Relaxed structures from a DFT study of these cases:
- a 2-atom Ta cluster on hydroxylated α-Al2O3(0001), with 15.3 bridging OH per nm²
- a single Ta adatom on hydroxylated α-Al2O3(0001), with 15.3 bridging OH per nm²
- a 3-atom Ta cluster on hydroxylated α-Al2O3(0001), with 15.3 bridging OH per nm²
- a 4-atom Ta cluster on hydroxylated α-Al2O3(0001), with 15.3 bridging OH per nm²
- a 5-atom Ta cluster on hydroxylated α-Al2O3(0001), with 15.3 bridging OH per nm²
- a 6-atom Ta cluster on hydroxylated α-Al2O3(0001), with 15.3 bridging OH per nm²

They can include metastable forms and reference structures, such as a clean host or a free molecule. Learned potentials proposed many of the starting structures, and made any amorphous part.

A slab (Al49H21O84Ta2, net moment 2 μB), relaxed in r2SCAN+rVV10 with the first 35 atoms held:
156
Lattice="12.5758 0 0 -6.2879 10.891 0 0 0 26" pbc="T T F"
Al 0.001 0 2
Al 8.085 1.556 2
Al 3.594 3.112 2
Al -0.897 4.668 2
Al 7.187 6.224 2
Al 2.696 7.78 2
Al -1.796 9.336 2
O 11.002 0.59 2.137
O 1.299 1.069 2.137
O 3.871 1.453 2.137
O 6.511 2.146 2.137
O 9.383 2.625 2.137
O -0.621 3.009 2.137
O 2.019 3.702 2.137
O 4.892 4.181 2.137
O 7.464 4.565 2.137
O -2.472 5.258 2.137
O 0.401 5.737 2.137
O 2.972 6.121 2.137
O 5.612 6.814 2.137
O -4.091 7.293 2.137
O -1.519 7.677 2.137
O 1.121 8.369 2.137
O 3.994 8.848 2.137
O 6.565 9.233 2.137
O -3.37 9.925 2.137
O -0.498 10.404 2.137
O 2.074 10.788 2.137
Al 5.39 1.038 3.002
Al 0.899 2.594 3.002
Al 8.984 4.149 3.002
Al 4.492 5.705 3.002
Al 0.001 7.261 3.002
Al -4.49 8.817 3.002
Al 3.594 10.373 3.002
Al 2.696 0.52 3.283
Al 10.78 2.075 3.282
Al 6.288 3.628 3.281
Al 1.796 5.186 3.282
Al -2.69 6.744 3.28
Al 5.389 8.301 3.279
Al 0.898 9.855 3.282
O 4.277 0.068 4.282
O 6.788 0.563 4.277
O 9.597 0.933 4.279
O -0.215 1.619 4.279
O 2.297 2.113 4.281
O 5.104 2.494 4.283
O 7.867 3.179 4.282
O 10.38 3.671 4.276
O 0.616 4.042 4.278
O 3.378 4.733 4.284
O 5.887 5.23 4.279
O 8.699 5.601 4.275
O -1.113 6.289 4.278
O 1.4 6.781 4.277
O 4.207 7.155 4.284
O 6.972 7.846 4.275
O -3.09 8.341 4.277
O -0.281 8.712 4.277
O 2.479 9.402 4.279
O 4.993 9.892 4.279
O -4.776 10.266 4.281
Al 7.189 6.226 5.124
Al -0.001 0.001 5.156
Al 8.085 1.555 5.156
Al 3.589 3.11 5.16
Al -0.896 4.665 5.153
Al 2.686 7.779 5.153
Al -1.787 9.336 5.157
Al 5.387 1.036 5.616
Al 0.893 2.588 5.62
Al 8.987 4.147 5.611
Al 4.482 5.711 5.604
Al -0.001 7.26 5.614
Al -4.478 8.827 5.602
Al 3.584 10.38 5.611
O 8.359 0.125 6.466
O 11.188 0.471 6.464
O 1.113 0.952 6.47
O 3.876 1.684 6.474
O 6.69 2.038 6.467
O 9.193 2.519 6.465
O -0.631 3.226 6.459
O 2.205 3.586 6.471
O 4.703 4.099 6.486
O 7.451 4.792 6.454
O -2.287 5.149 6.458
O 0.211 5.625 6.458
O 2.967 6.334 6.473
O 5.815 6.721 6.47
O 8.317 7.195 6.457
O -1.513 7.904 6.463
O 1.309 8.255 6.465
O 3.799 8.735 6.456
O 6.567 9.438 6.466
O -3.178 9.816 6.465
O -0.676 10.299 6.466
Al 5.364 8.315 7.342
Al 2.703 0.513 7.404
Al 10.778 2.067 7.4
Al 6.28 3.62 7.382
Al 1.769 5.171 7.393
Al -2.655 6.746 7.41
Al 0.91 9.855 7.401
Al 12.555 0.018 7.736
Al 8.058 1.594 7.735
Al 3.569 3.123 7.743
Al -0.937 4.678 7.726
Al 7.261 6.239 7.661
Al 2.676 7.785 7.73
Al -1.802 9.359 7.732
H 5.239 5.787 8.439
O 8.741 5.751 8.54
O 4.26 7.265 8.547
H 7.555 8.499 8.539
O 6.934 0.456 8.603
O 9.593 1.105 8.575
O -0.434 1.529 8.628
O 2.437 1.982 8.602
O 5.117 2.721 8.59
O 7.642 3.148 8.601
O 10.506 3.552 8.59
H 8.402 3.754 8.642
O 0.591 4.193 8.556
O 6.03 5.228 8.624
O -1.3 6.21 8.615
O 1.541 6.666 8.597
H -0.543 6.817 8.645
O -2.94 8.227 8.594
O -0.263 8.885 8.569
O 2.288 9.308 8.62
O 5.13 9.749 8.563
O -4.766 10.402 8.555
O -2.215 10.875 8.627
H 4.824 0.598 8.678
H 0.313 2.15 8.67
O 3.071 4.6 8.666
O 6.876 7.787 8.661
H 3.031 9.932 8.654
H 3.665 5.305 8.926
H 7.261 0.214 9.472
H 9.77 1.328 9.489
H 2.76 1.728 9.47
H 5.299 2.986 9.503
H -1.758 3.326 9.469
H 0.795 4.379 9.471
H 8.737 5.951 9.496
H 1.779 6.463 9.503
H 4.497 7.398 9.501
H -2.67 7.964 9.479
H -0.106 9.103 9.488
H 5.294 9.551 9.498
H -4.608 10.528 9.494
Ta 6.226 5.386 10.796
Ta 6.827 7.55 10.789

A slab (Al49H21O84Ta2, net moment 2 μB), relaxed in r2SCAN+rVV10 with the first 35 atoms held:
156
Lattice="12.5758 0 0 -6.2879 10.891 0 0 0 26" pbc="T T F"
Al 0.001 0 2
Al 8.085 1.556 2
Al 3.594 3.112 2
Al -0.897 4.668 2
Al 7.187 6.224 2
Al 2.696 7.78 2
Al -1.796 9.336 2
O 11.002 0.59 2.137
O 1.299 1.069 2.137
O 3.871 1.453 2.137
O 6.511 2.146 2.137
O 9.383 2.625 2.137
O -0.621 3.009 2.137
O 2.019 3.702 2.137
O 4.892 4.181 2.137
O 7.464 4.565 2.137
O -2.472 5.258 2.137
O 0.401 5.737 2.137
O 2.972 6.121 2.137
O 5.612 6.814 2.137
O -4.091 7.293 2.137
O -1.519 7.677 2.137
O 1.121 8.369 2.137
O 3.994 8.848 2.137
O 6.565 9.233 2.137
O -3.37 9.925 2.137
O -0.498 10.404 2.137
O 2.074 10.788 2.137
Al 5.39 1.038 3.002
Al 0.899 2.594 3.002
Al 8.984 4.149 3.002
Al 4.492 5.705 3.002
Al 0.001 7.261 3.002
Al -4.49 8.817 3.002
Al 3.594 10.373 3.002
Al 2.695 0.52 3.281
Al 10.781 2.075 3.282
Al 6.289 3.632 3.282
Al 1.796 5.184 3.282
Al -2.696 6.74 3.282
Al 5.393 8.298 3.281
Al 0.898 9.857 3.278
O 4.275 0.067 4.276
O 6.79 0.558 4.278
O 9.6 0.932 4.275
O -0.213 1.619 4.28
O 2.297 2.116 4.277
O 5.103 2.49 4.277
O 7.87 3.179 4.277
O 10.382 3.67 4.279
O 0.613 4.046 4.28
O 3.374 4.736 4.284
O 5.888 5.227 4.278
O 8.7 5.6 4.279
O -1.113 6.289 4.284
O 1.396 6.787 4.285
O 4.206 7.157 4.279
O 6.972 7.842 4.281
O -3.089 8.334 4.279
O -0.284 8.71 4.282
O 2.479 9.4 4.277
O 4.993 9.892 4.278
O -4.772 10.264 4.278
Al 2.698 7.783 5.134
Al -1.801 9.337 5.142
Al 8.088 1.562 5.153
Al 3.59 3.112 5.159
Al -0.899 4.663 5.156
Al 7.188 6.219 5.157
Al -6.279 10.888 5.155
Al 5.383 1.052 5.607
Al 0.897 2.587 5.616
Al 8.978 4.148 5.619
Al 4.487 5.703 5.616
Al -0.006 7.255 5.607
Al -4.493 8.809 5.618
Al 3.608 10.378 5.598
O 8.378 0.12 6.447
O -0.693 10.291 6.447
O 11.195 0.474 6.458
O 1.122 0.956 6.467
O 3.868 1.676 6.464
O 6.698 2.04 6.453
O 9.197 2.512 6.465
O -0.625 3.222 6.465
O 2.196 3.587 6.471
O 4.697 4.076 6.467
O 7.456 4.789 6.462
O -2.29 5.139 6.474
O 0.205 5.631 6.476
O 2.949 6.348 6.463
O 5.791 6.703 6.465
O 8.303 7.183 6.472
O -1.508 7.885 6.488
O 1.301 8.291 6.481
O 3.802 8.744 6.469
O 6.565 9.451 6.464
O -3.178 9.806 6.46
Al 0.893 9.927 7.318
Al 2.71 0.512 7.399
Al 10.78 2.049 7.4
Al 6.284 3.632 7.397
Al 1.779 5.176 7.403
Al -2.699 6.724 7.421
Al 5.404 8.292 7.406
Al -0.003 0.011 7.728
Al 8.062 1.592 7.74
Al 3.567 3.141 7.737
Al -0.937 4.638 7.726
Al 7.16 6.241 7.732
Al 2.702 7.778 7.682
Al -1.817 9.333 7.707
O 6.915 0.439 8.529
H 0.203 8.02 8.472
H 3.158 9.941 8.535
H 4.857 0.587 8.627
O 9.599 1.075 8.555
O -0.418 1.524 8.624
O 2.455 1.989 8.611
O 5.109 2.663 8.563
O 7.65 3.104 8.626
O 10.509 3.513 8.594
O 0.615 4.228 8.578
O 3.138 4.674 8.615
O 6.018 5.118 8.595
O 8.69 5.763 8.577
O 1.462 6.756 8.568
O 4.206 7.319 8.563
O 6.757 7.763 8.624
O -2.912 8.213 8.61
O -0.211 8.902 8.622
O 5.119 9.785 8.573
O -4.75 10.422 8.563
O -2.178 10.853 8.613
H 0.331 2.139 8.666
H 8.397 3.725 8.668
H 3.884 5.293 8.675
O -1.386 6.106 8.679
H 7.498 8.389 8.668
O 2.369 9.356 8.66
H -0.593 6.582 8.93
H 7.085 0.142 9.47
H 9.746 1.235 9.491
H 2.805 1.731 9.467
H 5.312 2.824 9.484
H -1.752 3.266 9.466
H 0.814 4.423 9.494
H 6.346 4.862 9.46
H 8.874 5.99 9.489
H 1.64 6.721 9.527
H 4.349 7.491 9.499
H -2.618 8.054 9.518
H 5.312 9.576 9.492
H -4.582 10.612 9.486
Ta -0.052 9.047 10.809
Ta 2.158 9.361 10.794

A slab (Al49H21O84Ta2), relaxed in r2SCAN+rVV10 with the first 35 atoms held:
156
Lattice="12.5758 0 0 -6.2879 10.891 0 0 0 26" pbc="T T F"
Al 0.001 0 2
Al 8.085 1.556 2
Al 3.594 3.112 2
Al -0.897 4.668 2
Al 7.187 6.224 2
Al 2.696 7.78 2
Al -1.796 9.336 2
O 11.002 0.59 2.137
O 1.299 1.069 2.137
O 3.871 1.453 2.137
O 6.511 2.146 2.137
O 9.383 2.625 2.137
O -0.621 3.009 2.137
O 2.019 3.702 2.137
O 4.892 4.181 2.137
O 7.464 4.565 2.137
O -2.472 5.258 2.137
O 0.401 5.737 2.137
O 2.972 6.121 2.137
O 5.612 6.814 2.137
O -4.091 7.293 2.137
O -1.519 7.677 2.137
O 1.121 8.369 2.137
O 3.994 8.848 2.137
O 6.565 9.233 2.137
O -3.37 9.925 2.137
O -0.498 10.404 2.137
O 2.074 10.788 2.137
Al 5.39 1.038 3.002
Al 0.899 2.594 3.002
Al 8.984 4.149 3.002
Al 4.492 5.705 3.002
Al 0.001 7.261 3.002
Al -4.49 8.817 3.002
Al 3.594 10.373 3.002
Al 2.696 0.519 3.281
Al 10.78 2.076 3.283
Al 6.288 3.631 3.28
Al 1.797 5.186 3.28
Al -2.693 6.743 3.281
Al 5.391 8.298 3.281
Al 0.897 9.854 3.281
O 4.275 0.065 4.278
O 6.792 0.557 4.277
O 9.601 0.932 4.287
O -0.222 1.618 4.289
O 2.294 2.114 4.277
O 5.104 2.488 4.274
O 7.871 3.177 4.279
O 10.383 3.67 4.279
O 0.614 4.043 4.278
O 3.377 4.732 4.278
O 5.89 5.227 4.274
O 8.701 5.6 4.277
O -1.113 6.29 4.281
O 1.399 6.783 4.275
O 4.208 7.159 4.277
O 6.969 7.846 4.282
O -3.093 8.338 4.277
O -0.283 8.712 4.278
O 2.48 9.405 4.283
O 4.991 9.898 4.287
O -4.776 10.267 4.28
Al 8.085 1.557 5.146
Al 7.19 6.22 5.148
Al 2.693 7.779 5.14
Al 3.593 3.109 5.153
Al -0.896 4.669 5.153
Al -1.795 9.333 5.152
Al -6.284 10.887 5.151
Al 5.383 1.038 5.608
Al 0.899 2.597 5.613
Al 8.983 4.151 5.614
Al 4.488 5.699 5.606
Al -0.001 7.263 5.615
Al -4.491 8.815 5.613
Al 3.586 10.375 5.623
O 6.69 2.039 6.449
O 8.363 0.123 6.483
O 11.164 0.468 6.526
O 1.11 0.962 6.464
O 3.866 1.678 6.456
O 9.2 2.52 6.473
O -0.618 3.235 6.466
O 2.203 3.59 6.466
O 4.703 4.072 6.457
O 7.459 4.787 6.456
O -2.283 5.145 6.467
O 0.22 5.633 6.466
O 2.971 6.341 6.452
O 5.796 6.696 6.457
O 8.301 7.182 6.46
O -1.521 7.901 6.464
O 1.309 8.264 6.462
O 3.814 8.748 6.472
O 6.557 9.458 6.471
O -3.187 9.814 6.462
O -0.687 10.299 6.459
Al 2.712 0.523 7.393
Al 10.789 2.1 7.389
Al 6.277 3.635 7.388
Al 1.802 5.18 7.402
Al -2.691 6.74 7.393
Al 5.395 8.268 7.372
Al 0.878 9.857 7.394
Al 0.013 0.029 7.719
Al 8.02 1.576 7.704
Al 3.573 3.134 7.729
Al -0.908 4.706 7.728
Al 7.17 6.229 7.721
Al 2.692 7.768 7.693
Al -1.825 9.352 7.725
O 6.933 0.438 8.604
O -0.436 1.528 8.633
O 2.441 2.004 8.601
O 5.115 2.654 8.553
O 7.648 3.108 8.605
O -2.023 3.57 8.621
H 8.374 3.754 8.625
O 0.624 4.214 8.575
O 3.173 4.654 8.62
O 6.022 5.12 8.585
O 8.71 5.753 8.559
O -1.322 6.22 8.624
O 1.555 6.67 8.599
O 4.225 7.353 8.574
O 6.795 7.767 8.603
O -2.963 8.223 8.597
H 7.584 8.338 8.602
O -0.294 8.891 8.592
O 2.28 9.301 8.585
O -4.745 10.443 8.562
O -2.215 10.879 8.618
H 4.838 0.587 8.653
O 9.549 1.234 8.69
H 0.312 2.147 8.7
H 3.922 5.272 8.671
H -0.582 6.848 8.674
O 5.264 9.748 8.722
H 9.48 1.863 9.426
H 5.837 9.292 9.361
H 7.271 0.242 9.507
H 2.796 1.739 9.453
H 5.317 2.822 9.474
H -1.621 3.311 9.456
H 0.798 4.466 9.482
H 6.318 4.878 9.465
H 8.885 5.957 9.477
H 1.904 6.447 9.467
H 4.268 7.652 9.5
H -2.617 7.966 9.454
H -0.178 9.196 9.498
H -4.575 10.652 9.48
H 1.953 9.122 9.559
Ta 3.571 10.358 10.066
Ta 2.638 9.671 12.007

A slab (Al49H21O84Ta2), relaxed in r2SCAN+rVV10 with the first 35 atoms held:
156
Lattice="12.5758 0 0 -6.2879 10.891 0 0 0 26" pbc="T T F"
Al 0.001 0 2
Al 8.085 1.556 2
Al 3.594 3.112 2
Al -0.897 4.668 2
Al 7.187 6.224 2
Al 2.696 7.78 2
Al -1.796 9.336 2
O 11.002 0.59 2.137
O 1.299 1.069 2.137
O 3.871 1.453 2.137
O 6.511 2.146 2.137
O 9.383 2.625 2.137
O -0.621 3.009 2.137
O 2.019 3.702 2.137
O 4.892 4.181 2.137
O 7.464 4.565 2.137
O -2.472 5.258 2.137
O 0.401 5.737 2.137
O 2.972 6.121 2.137
O 5.612 6.814 2.137
O -4.091 7.293 2.137
O -1.519 7.677 2.137
O 1.121 8.369 2.137
O 3.994 8.848 2.137
O 6.565 9.233 2.137
O -3.37 9.925 2.137
O -0.498 10.404 2.137
O 2.074 10.788 2.137
Al 5.39 1.038 3.002
Al 0.899 2.594 3.002
Al 8.984 4.149 3.002
Al 4.492 5.705 3.002
Al 0.001 7.261 3.002
Al -4.49 8.817 3.002
Al 3.594 10.373 3.002
Al 2.696 0.52 3.283
Al 10.781 2.075 3.281
Al 6.287 3.631 3.281
Al 1.798 5.186 3.282
Al -2.692 6.742 3.279
Al 5.389 8.299 3.28
Al 0.898 9.854 3.281
O 4.275 0.066 4.282
O 6.787 0.562 4.283
O 9.594 0.932 4.281
O -0.213 1.618 4.281
O 2.301 2.111 4.282
O 5.105 2.489 4.283
O 7.869 3.178 4.278
O 10.383 3.668 4.275
O 0.618 4.041 4.277
O 3.379 4.734 4.28
O 5.889 5.231 4.276
O 8.703 5.603 4.275
O -1.112 6.287 4.279
O 1.397 6.783 4.274
O 4.208 7.16 4.279
O 6.974 7.847 4.276
O -3.092 8.338 4.279
O -0.285 8.713 4.279
O 2.475 9.404 4.281
O 4.992 9.893 4.281
O -4.777 10.265 4.285
Al 7.19 6.224 5.133
Al 8.081 1.562 5.151
Al 3.595 3.116 5.161
Al -0.892 4.661 5.15
Al 2.689 7.776 5.152
Al -1.794 9.335 5.152
Al 6.286 10.89 5.155
Al 5.39 1.044 5.614
Al 0.904 2.585 5.616
Al 8.989 4.149 5.608
Al 4.491 5.712 5.618
Al -0.003 7.253 5.611
Al -4.491 8.815 5.607
Al 3.581 10.382 5.609
O 7.46 4.79 6.435
O 8.347 0.129 6.472
O 11.189 0.474 6.465
O 1.119 0.95 6.475
O 3.88 1.665 6.48
O 6.688 2.046 6.483
O 9.203 2.517 6.46
O -0.616 3.221 6.463
O 2.212 3.574 6.467
O 4.707 4.081 6.471
O -2.273 5.138 6.454
O 0.223 5.622 6.461
O 2.963 6.346 6.453
O 5.816 6.738 6.455
O 8.304 7.193 6.474
O -1.523 7.891 6.462
O 1.296 8.255 6.466
O 3.783 8.749 6.456
O 6.564 9.437 6.482
O -3.187 9.803 6.473
O -0.692 10.299 6.472
Al 2.708 0.508 7.401
Al 10.787 2.066 7.396
Al 6.291 3.671 7.42
Al 1.806 5.174 7.382
Al -2.672 6.718 7.401
Al 5.341 8.31 7.351
Al 0.887 9.854 7.378
Al -0.011 0.017 7.733
Al 8.072 1.594 7.713
Al 3.597 3.112 7.741
Al -0.905 4.672 7.722
Al 7.203 6.219 7.678
Al 2.655 7.805 7.738
Al -1.83 9.31 7.724
O 8.741 5.74 8.511
O 4.224 7.361 8.525
O 6.876 0.507 8.621
O 9.593 1.093 8.574
O -0.421 1.529 8.632
O 2.472 1.979 8.618
O 7.681 3.11 8.619
O -2.042 3.547 8.596
O 0.636 4.196 8.563
O 3.175 4.656 8.601
O 6.076 5.162 8.574
H 3.919 5.278 8.577
O -1.294 6.196 8.618
O 1.552 6.662 8.618
H -0.528 6.793 8.644
O -2.944 8.189 8.62
H 7.548 8.479 8.608
O -0.272 8.89 8.556
O 2.242 9.349 8.613
O 5.136 9.773 8.563
H 2.997 9.961 8.64
O -4.759 10.405 8.572
O -2.23 10.82 8.649
H 4.896 0.405 8.671
H 0.32 2.158 8.668
O 5.136 2.802 8.665
H 8.431 3.729 8.652
O 6.859 7.775 8.719
H 5.557 1.976 8.922
H 4.501 7.199 9.446
H 7.245 0.216 9.461
H 9.746 1.367 9.479
H 2.828 1.74 9.477
H -1.71 3.308 9.464
H 0.804 4.439 9.473
H 8.799 5.815 9.475
H 1.93 6.389 9.459
H -2.592 7.886 9.462
H -0.078 9.03 9.481
H 5.26 9.563 9.493
H -4.604 10.622 9.492
Ta 6.083 5.133 10.512
Ta 6.795 7.351 10.787
H 5.43 6.461 11.716

A slab (Al49H21O84Ta2, net moment 2 μB), relaxed in PBEsol with the first 35 atoms held:
156
Lattice="12.5758 0 0 -6.2879 10.891 0 0 0 26" pbc="T T F"
Al 0.001 0 2
Al 8.085 1.556 2
Al 3.594 3.112 2
Al -0.897 4.668 2
Al 7.187 6.224 2
Al 2.696 7.78 2
Al -1.796 9.336 2
O 11.002 0.59 2.137
O 1.299 1.069 2.137
O 3.871 1.453 2.137
O 6.511 2.146 2.137
O 9.383 2.625 2.137
O -0.621 3.009 2.137
O 2.019 3.702 2.137
O 4.892 4.181 2.137
O 7.464 4.565 2.137
O -2.472 5.258 2.137
O 0.401 5.737 2.137
O 2.972 6.121 2.137
O 5.612 6.814 2.137
O -4.091 7.293 2.137
O -1.519 7.677 2.137
O 1.121 8.369 2.137
O 3.994 8.848 2.137
O 6.565 9.233 2.137
O -3.37 9.925 2.137
O -0.498 10.404 2.137
O 2.074 10.788 2.137
Al 5.39 1.038 3.002
Al 0.899 2.594 3.002
Al 8.984 4.149 3.002
Al 4.492 5.705 3.002
Al 0.001 7.261 3.002
Al -4.49 8.817 3.002
Al 3.594 10.373 3.002
Al 2.696 0.52 3.294
Al 10.78 2.075 3.294
Al 6.288 3.628 3.292
Al 1.796 5.185 3.294
Al -2.69 6.744 3.291
Al 5.389 8.301 3.29
Al 0.898 9.855 3.293
O 4.276 0.069 4.292
O 6.788 0.56 4.287
O 9.6 0.932 4.288
O -0.217 1.62 4.29
O 2.296 2.11 4.29
O 5.106 2.494 4.293
O 7.866 3.182 4.292
O 10.379 3.669 4.286
O 0.617 4.041 4.287
O 3.377 4.734 4.292
O 5.886 5.227 4.287
O 8.701 5.601 4.285
O -1.115 6.29 4.288
O 1.398 6.777 4.286
O 4.209 7.155 4.293
O 6.971 7.849 4.284
O -3.09 8.34 4.286
O -0.278 8.711 4.287
O 2.478 9.403 4.29
O 4.991 9.889 4.29
O -4.772 10.266 4.29
Al 7.189 6.226 5.135
Al 0 -0.001 5.168
Al 8.085 1.554 5.169
Al 3.589 3.109 5.173
Al -0.896 4.664 5.166
Al 2.685 7.777 5.166
Al -1.786 9.335 5.17
Al 5.388 1.036 5.628
Al 0.892 2.585 5.631
Al 8.984 4.147 5.625
Al 4.483 5.71 5.616
Al -0.002 7.259 5.626
Al -4.476 8.826 5.614
Al 3.583 10.378 5.623
O 8.359 0.126 6.483
O 11.187 0.469 6.485
O 1.112 0.949 6.491
O 3.876 1.684 6.492
O 6.689 2.039 6.487
O 9.193 2.518 6.483
O -0.633 3.224 6.476
O 2.204 3.582 6.488
O 4.7 4.098 6.504
O 7.445 4.793 6.472
O -2.29 5.148 6.482
O 0.21 5.622 6.476
O 2.966 6.332 6.492
O 5.819 6.723 6.482
O 8.324 7.194 6.473
O -1.512 7.905 6.482
O 1.311 8.252 6.484
O 3.798 8.73 6.477
O 6.568 9.44 6.482
O -3.176 9.816 6.484
O -0.674 10.298 6.484
Al 2.704 0.511 7.423
Al 10.776 2.066 7.421
Al 6.276 3.623 7.406
Al 1.766 5.166 7.411
Al -2.653 6.746 7.439
Al 5.368 8.315 7.36
Al 0.914 9.853 7.421
Al 7.267 6.244 7.684
Al 12.55 0.016 7.763
Al 8.055 1.599 7.762
Al 3.564 3.123 7.77
Al -0.94 4.677 7.754
Al 2.678 7.78 7.758
Al -1.8 9.359 7.759
H 5.23 5.874 8.468
O 6.929 0.451 8.638
O 9.592 1.091 8.603
O 2.429 1.973 8.637
O 5.118 2.72 8.628
O 7.641 3.161 8.631
O 10.501 3.545 8.628
O 0.592 4.169 8.582
O 8.743 5.738 8.576
O -1.29 6.217 8.649
O 1.53 6.662 8.629
O 4.275 7.23 8.575
O -2.941 8.225 8.63
H 7.559 8.55 8.56
O -0.255 8.87 8.596
O 5.112 9.744 8.594
O -4.765 10.373 8.578
H 4.847 0.613 8.696
O -0.43 1.534 8.662
H 0.329 2.165 8.685
H 8.407 3.786 8.664
O 3.065 4.606 8.698
O 6.012 5.253 8.653
H -0.517 6.829 8.661
O 6.882 7.808 8.677
O 2.295 9.312 8.652
H 3.058 9.938 8.671
O -2.208 10.884 8.658
H 3.688 5.327 8.89
H 7.316 0.178 9.485
H 9.773 1.356 9.516
H 2.813 1.683 9.481
H 5.301 3.045 9.536
H -1.701 3.284 9.484
H 0.81 4.392 9.497
H 8.668 5.965 9.541
H 1.824 6.423 9.523
H 4.567 7.344 9.544
H -2.629 7.923 9.501
H -0.096 9.124 9.516
H 5.32 9.505 9.524
H -4.611 10.517 9.527
Ta 6.211 5.407 10.783
Ta 6.816 7.568 10.789

A slab (Al49H21O84Ta2, net moment 2 μB), relaxed in rev-vdW-DF2 with the first 35 atoms held:
156
Lattice="12.5758 0 0 -6.2879 10.891 0 0 0 26" pbc="T T F"
Al 0.001 0 2
Al 8.085 1.556 2
Al 3.594 3.112 2
Al -0.897 4.668 2
Al 7.187 6.224 2
Al 2.696 7.78 2
Al -1.796 9.336 2
O 11.002 0.59 2.137
O 1.299 1.069 2.137
O 3.871 1.453 2.137
O 6.511 2.146 2.137
O 9.383 2.625 2.137
O -0.621 3.009 2.137
O 2.019 3.702 2.137
O 4.892 4.181 2.137
O 7.464 4.565 2.137
O -2.472 5.258 2.137
O 0.401 5.737 2.137
O 2.972 6.121 2.137
O 5.612 6.814 2.137
O -4.091 7.293 2.137
O -1.519 7.677 2.137
O 1.121 8.369 2.137
O 3.994 8.848 2.137
O 6.565 9.233 2.137
O -3.37 9.925 2.137
O -0.498 10.404 2.137
O 2.074 10.788 2.137
Al 5.39 1.038 3.002
Al 0.899 2.594 3.002
Al 8.984 4.149 3.002
Al 4.492 5.705 3.002
Al 0.001 7.261 3.002
Al -4.49 8.817 3.002
Al 3.594 10.373 3.002
Al 2.696 0.52 3.303
Al 10.78 2.075 3.302
Al 6.288 3.628 3.301
Al 1.796 5.185 3.302
Al -2.69 6.744 3.299
Al 5.389 8.301 3.299
Al 0.898 9.855 3.301
O 4.275 0.068 4.302
O 6.789 0.56 4.296
O 9.599 0.934 4.298
O -0.218 1.619 4.299
O 2.297 2.11 4.301
O 5.106 2.495 4.303
O 7.866 3.18 4.301
O 10.381 3.669 4.295
O 0.617 4.043 4.298
O 3.376 4.733 4.304
O 5.887 5.227 4.298
O 8.702 5.602 4.294
O -1.115 6.289 4.297
O 1.401 6.778 4.296
O 4.209 7.157 4.304
O 6.969 7.846 4.295
O -3.089 8.339 4.296
O -0.279 8.713 4.296
O 2.477 9.402 4.299
O 4.993 9.889 4.3
O -4.774 10.267 4.301
Al -0.001 0 5.183
Al 8.085 1.555 5.184
Al 3.589 3.109 5.188
Al -0.896 4.665 5.181
Al 7.19 6.225 5.152
Al 2.687 7.779 5.181
Al -1.787 9.335 5.185
Al 5.388 1.036 5.645
Al 0.893 2.587 5.648
Al 8.986 4.146 5.64
Al 4.483 5.71 5.634
Al -0.001 7.26 5.642
Al -4.478 8.826 5.632
Al 3.584 10.379 5.639
O 8.359 0.124 6.505
O 11.187 0.47 6.505
O 1.115 0.952 6.51
O 3.874 1.683 6.511
O 6.689 2.04 6.505
O 9.197 2.518 6.503
O -0.632 3.223 6.498
O 2.204 3.585 6.511
O 4.704 4.099 6.527
O 7.449 4.791 6.492
O -2.288 5.15 6.498
O 0.212 5.624 6.497
O 2.966 6.332 6.514
O 5.814 6.722 6.509
O 8.321 7.194 6.495
O -1.513 7.902 6.501
O 1.309 8.255 6.505
O 3.801 8.734 6.497
O 6.568 9.438 6.506
O -3.178 9.817 6.505
O -0.673 10.298 6.505
Al 10.779 2.065 7.448
Al 6.282 3.622 7.434
Al 1.768 5.169 7.44
Al 5.367 8.314 7.392
Al 0.912 9.854 7.449
Al 2.704 0.512 7.451
Al -2.655 6.746 7.46
Al 7.261 6.241 7.714
Al 12.555 0.016 7.79
Al 8.058 1.595 7.788
Al 3.568 3.124 7.797
Al -0.939 4.678 7.78
Al 2.676 7.783 7.783
Al -1.802 9.359 7.786
H 5.227 5.814 8.511
O 9.595 1.089 8.633
O 0.591 4.176 8.615
O 8.744 5.74 8.597
O 4.262 7.247 8.607
H 7.569 8.512 8.608
O -0.259 8.871 8.627
O 5.121 9.748 8.629
O -4.762 10.387 8.614
O 6.924 0.457 8.663
H 4.843 0.612 8.737
O -0.428 1.532 8.692
O 2.428 1.982 8.664
H 0.328 2.161 8.73
O 5.12 2.712 8.652
O 7.649 3.152 8.661
O 10.496 3.55 8.653
H 8.415 3.77 8.701
O 3.068 4.602 8.731
O 6.024 5.234 8.691
O -1.294 6.214 8.679
O 1.528 6.667 8.658
H -0.525 6.827 8.705
O 6.878 7.792 8.723
O -2.947 8.229 8.655
O 2.293 9.312 8.683
H 3.049 9.941 8.716
O -2.207 10.883 8.688
H 3.671 5.317 8.984
H 7.266 0.209 9.537
H 2.771 1.717 9.533
H -1.751 3.316 9.535
H 0.797 4.38 9.537
H -2.662 7.955 9.543
H 9.773 1.326 9.554
H 5.301 2.997 9.571
H 8.717 5.944 9.564
H 1.784 6.454 9.568
H 4.504 7.388 9.572
H -0.102 9.102 9.554
H 5.323 9.532 9.565
H -4.609 10.532 9.562
Ta 6.214 5.379 10.874
Ta 6.819 7.548 10.876
